Relaxed surfaces of Mo2BC (Cmcm)

Miller indices refer to the conventional cell with roughly a = 3.1 Å, b = 17.5 Å, c = 3.1 Å. A slab's termination, or an adsorbate's site, needn't be the most stable one. Unless it was free, the lattice is the bulk crystal's, which may come from another functional.

A (010) slab with H added as an adsorbate (B8C8HMo16), relaxed in RPBE with the first 16 atoms held:
33
Lattice="0 6.2384 0 -6.1649 -3.1192 0 0 0 21.2908" pbc="T T F"
C -5.394 0 6.003
C -2.312 0 6.003
C -5.394 3.119 6.003
C -2.312 3.119 6.003
Mo -3.853 -1.56 6.223
Mo -3.853 1.56 6.223
Mo -0.771 1.56 6.223
Mo -0.771 4.679 6.223
Mo -5.394 0 8.144
Mo -2.312 0 8.144
Mo -5.394 3.119 8.144
Mo -2.312 3.119 8.144
B -3.853 -1.56 8.886
B -3.853 1.56 8.886
B -0.771 1.56 8.886
B -0.771 4.679 8.886
B -5.394 -1.56 9.883
B -5.394 1.56 9.897
B -2.318 1.56 9.924
B -2.306 4.679 9.924
Mo -3.875 -0.002 10.65
Mo -0.749 0.002 10.65
Mo -3.875 3.122 10.65
Mo -0.749 3.117 10.65
Mo -5.394 -1.56 12.644
Mo -5.394 1.56 12.575
Mo -2.348 1.56 12.552
Mo -2.275 4.679 12.552
C -3.847 0.011 12.785
C -0.776 -0.011 12.785
C -3.847 3.108 12.785
C -0.776 3.13 12.785
H -5.394 -1.56 14.352

A (010) slab with H added as an adsorbate (B8C8HMo16), relaxed in RPBE with the first 16 atoms held:
33
Lattice="0 6.2384 0 -6.1649 -3.1192 0 0 0 21.2908" pbc="T T F"
C -5.394 0 6.003
C -2.312 0 6.003
C -5.394 3.119 6.003
C -2.312 3.119 6.003
Mo -3.853 -1.56 6.223
Mo -3.853 1.56 6.223
Mo -0.771 1.56 6.223
Mo -0.771 4.679 6.223
Mo -5.394 0 8.144
Mo -2.312 0 8.144
Mo -5.394 3.119 8.144
Mo -2.312 3.119 8.144
B -3.853 -1.56 8.886
B -3.853 1.56 8.886
B -0.771 1.56 8.886
B -0.771 4.679 8.886
B -5.406 -1.564 9.908
B -5.394 1.561 9.909
B -2.3 1.556 9.908
B -2.312 4.681 9.909
Mo -3.851 0.002 10.623
Mo -3.855 3.122 10.623
Mo -0.771 3.128 10.637
Mo -0.771 -0.012 10.681
Mo -5.392 -1.491 12.541
Mo -5.243 1.479 12.536
Mo -2.314 1.628 12.541
Mo -2.463 4.598 12.536
C -3.815 -0.008 12.817
C -3.891 3.112 12.817
C -0.771 3.158 12.777
C -0.771 0.086 12.876
H -0.771 5.805 13.871

A (010) slab with OH added as an adsorbate (B8C8HMo16O), relaxed in RPBE with the first 16 atoms held:
34
Lattice="0 6.2384 0 -6.1649 -3.1192 0 0 0 21.2908" pbc="T T F"
C -5.394 0 6.003
C -2.312 0 6.003
C -5.394 3.119 6.003
C -2.312 3.119 6.003
Mo -3.853 -1.56 6.223
Mo -3.853 1.56 6.223
Mo -0.771 1.56 6.223
Mo -0.771 4.679 6.223
Mo -5.394 0 8.144
Mo -2.312 0 8.144
Mo -5.394 3.119 8.144
Mo -2.312 3.119 8.144
B -3.853 -1.56 8.886
B -3.853 1.56 8.886
B -0.771 1.56 8.886
B -0.771 4.679 8.886
B -5.394 -1.563 9.891
B -5.395 1.558 9.898
B -2.317 1.562 9.926
B -2.306 4.683 9.926
Mo -3.878 -0.007 10.648
Mo -3.875 3.12 10.639
Mo -0.75 3.117 10.642
Mo -0.744 0.006 10.653
Mo -2.342 1.629 12.546
Mo -2.282 4.755 12.55
Mo -5.396 1.49 12.583
Mo -5.403 -1.643 12.751
C -3.841 0.027 12.765
C -0.785 -0.01 12.788
C -3.834 3.106 12.757
C -0.794 3.15 12.753
O -5.385 -1.553 14.734
H -5.719 -2.355 15.169
